Relaxed structures: I41/a CaZnF4(112) on Pnma YF3(101)

1 cell of CaZnF4(112) on 1 of YF3(101), with [11-1] along [010]; the film is strained by +4.0% and +3.6% in the plane and −4.5% along its normal. The learned potential PET-MAD placed the film on the substrate, for up to three pairs of terminations. DFT then relaxed up to 6 Å on each side of the interface, with the rest of the substrate held and the rest of the film rigid, and the same atoms of each slab alone.

The strained slab of I41/a CaZnF4(112) alone (12 Ca, 48 F and 12 Zn atoms), relaxed in r2SCAN+rVV10:
72
Lattice="6.835 0 0 0 7.7075 0 0 0 30.24" pbc="T T F"
F 1.435 6.937 6.626
F 1.215 2.191 7.062
F 5.378 4.197 7.342
F 5.306 0.807 7.393
Ca 2.741 0.595 7.75
Zn 6.293 2.468 7.667
Ca 6.498 6.401 7.76
F 3.97 6.285 8.142
Zn 3.323 4.489 8.213
F 1.4 4.816 8.504
F 3.541 2.627 8.557
F 0.875 0.221 9.045
F 6.301 2.811 9.583
F 6.027 5.899 9.941
F 3.491 0.347 10.072
F 3.389 4.614 10.341
Zn 4.281 6.376 10.59
Ca 4.355 2.419 10.737
Ca 0.813 4.346 10.694
Zn 0.983 0.531 10.935
F 1.877 2.254 11.139
F 5.947 0.798 11.446
F 1.541 6.443 11.454
F 5.679 3.978 11.877
F 4.223 6.572 12.508
F 3.931 2.042 12.935
F 1.478 4.106 12.943
F 1.149 0.671 13.296
Zn 2.113 2.36 13.529
Ca 5.535 0.449 13.661
Ca 2.209 6.251 13.653
Zn 5.626 4.338 13.781
F 6.591 6.024 14.021
F 6.269 2.596 14.37
F 3.811 4.658 14.378
F 3.524 0.124 14.804
F 2.068 2.718 15.435
F 6.159 0.252 15.87
F 1.777 5.896 15.861
F 5.83 4.525 16.222
Zn 6.793 6.214 16.455
Ca 0.054 2.397 16.58
Ca 3.38 4.302 16.587
Zn 3.471 0.485 16.707
F 4.436 2.17 16.947
F 1.656 0.804 17.304
F 4.114 6.45 17.296
F 1.369 3.978 17.73
F 6.749 6.572 18.361
F 6.475 2.041 18.794
F 4.054 4.11 18.78
F 3.71 0.59 19.097
Zn 4.603 2.314 19.307
Ca 1.231 0.423 19.505
Ca 4.777 6.208 19.55
Zn 1.306 4.173 19.657
F 2.207 5.935 19.895
F 2.105 2.494 20.162
F 6.398 4.663 20.299
F 6.123 0.034 20.666
F 4.711 2.639 21.195
F 2.042 0.213 21.686
F 4.194 5.74 21.744
Zn 2.267 6.062 22.029
F 1.615 4.27 22.09
Ca 2.847 2.251 22.489
Ca 5.922 4.158 22.485
Zn 6.142 0.375 22.592
F 0.301 2.035 22.853
F 0.21 6.349 22.924
F 4.375 0.667 23.175
F 4.149 3.616 23.63
